Relaxed crystal structures

Yb3GeO (Pnma), relaxed in r2SCAN+rVV10:
{"group": "Pnma", "cell": {"a": 6.542, "b": 9.355, "c": 6.519}, "sites": [["Yb", "4c", 0.0041, 0.25, 0.0427], ["Yb", "8d", 0.2119, 0.0217, 0.7116], ["Ge", "4c", 0.4771, 0.25, 0.9942], ["O", "4a", 0, 0, 0]]}

Ba3SnO (Imma), relaxed in r2SCAN+rVV10:
{"group": "Imma", "cell": {"a": 7.686, "b": 10.867, "c": 7.695}, "sites": [["Ba", "4e", 0, 0.25, 0.0212], ["Ba", "8g", 0.25, 0.5107, 0.25], ["Sn", "4e", 0, 0.25, 0.5002], ["O", "4a", 0, 0, 0]]}

Ba3AsO (Pnma), relaxed in r2SCAN+rVV10:
{"group": "Pnma", "cell": {"a": 7.535, "b": 10.65, "c": 7.338}, "sites": [["Ba", "4c", 0.0116, 0.25, 0.0558], ["Ba", "8d", 0.2042, 0.0297, 0.7043], ["As", "4c", 0.4568, 0.25, 0.9851], ["O", "4a", 0, 0, 0]]}

Ba3PtO (Cmcm), relaxed in r2SCAN+rVV10:
{"group": "Cmcm", "cell": {"a": 4.243, "b": 13.546, "c": 10.008}, "sites": [["Ba", "4c", 0, 0.9346, 0.25], ["Ba", "8f", 0, 0.632, 0.0576], ["Pt", "4c", 0, 0.2593, 0.25], ["O", "4a", 0, 0, 0]]}

Ba3PtO (P3m1), relaxed in r2SCAN+rVV10:
{"group": "P3m1", "cell": {"a": 4.236, "c": 10.993}, "sites": [["Ba", "1a", 0, 0, 0], ["O", "1c", "2/3", "1/3", 0.0877], ["Ba", "1b", "1/3", "2/3", 0.2719], ["Pt", "1a", 0, 0, 0.44], ["Ba", "1c", "2/3", "1/3", 0.6052]]}

Ra3SiO (Pnma), relaxed in r2SCAN+rVV10:
{"group": "Pnma", "cell": {"a": 7.873, "b": 11.016, "c": 7.721}, "sites": [["Ra", "4c", 0.017, 0.25, 0.0777], ["Ra", "8d", 0.2072, 0.0407, 0.7071], ["Si", "4c", 0.4556, 0.25, 0.9875], ["O", "4a", 0, 0, 0]]}

Ba3AsO (Cmcm), relaxed in r2SCAN+rVV10:
{"group": "Cmcm", "cell": {"a": 4.416, "b": 13.715, "c": 10.045}, "sites": [["Ba", "4c", 0, 0.9341, 0.25], ["Ba", "8f", 0, 0.6292, 0.0545], ["As", "4c", 0, 0.2469, 0.25], ["O", "4a", 0, 0, 0]]}

Ba3PtO (Pnma), relaxed in r2SCAN+rVV10:
{"group": "Pnma", "cell": {"a": 7.677, "b": 10.271, "c": 7.286}, "sites": [["Ba", "4c", 0.032, 0.25, 0.0865], ["Ba", "8d", 0.1903, 0.0479, 0.6904], ["Pt", "4c", 0.427, 0.25, 0.9717], ["O", "4a", 0, 0, 0]]}

Ba3PdO (Pnma), relaxed in r2SCAN+rVV10:
{"group": "Pnma", "cell": {"a": 7.676, "b": 10.375, "c": 7.369}, "sites": [["Ba", "4c", 0.0299, 0.25, 0.0823], ["Ba", "8d", 0.1927, 0.0453, 0.6919], ["Pd", "4c", 0.4366, 0.25, 0.9755], ["O", "4a", 0, 0, 0]]}

Ba3RhO (Pnma), relaxed in r2SCAN+rVV10:
{"group": "Pnma", "cell": {"a": 7.473, "b": 10.365, "c": 7.173}, "sites": [["Ba", "4c", 0.0327, 0.25, 0.1018], ["Ba", "8d", 0.1939, 0.0529, 0.695], ["Rh", "4c", 0.4543, 0.25, 0.9885], ["O", "4a", 0, 0, 0]]}

Ba3PdO (R-3c), relaxed in r2SCAN+rVV10:
{"group": "R-3c", "cell": {"a": 7.407, "c": 18.524}, "sites": [["Ba", "18e", 0.4126, 0, 0.25], ["Pd", "6a", 0, 0, 0.25], ["O", "6b", 0, 0, 0]]}

Ba3PdO (R-3), relaxed in r2SCAN+rVV10:
{"group": "R-3", "cell": {"a": 7.243, "c": 21.086}, "sites": [["Ba", "18f", 0.3255, 0.0342, 0.2421], ["Pd", "6c", 0, 0, 0.3522], ["O", "6c", 0, 0, 0.1628]]}
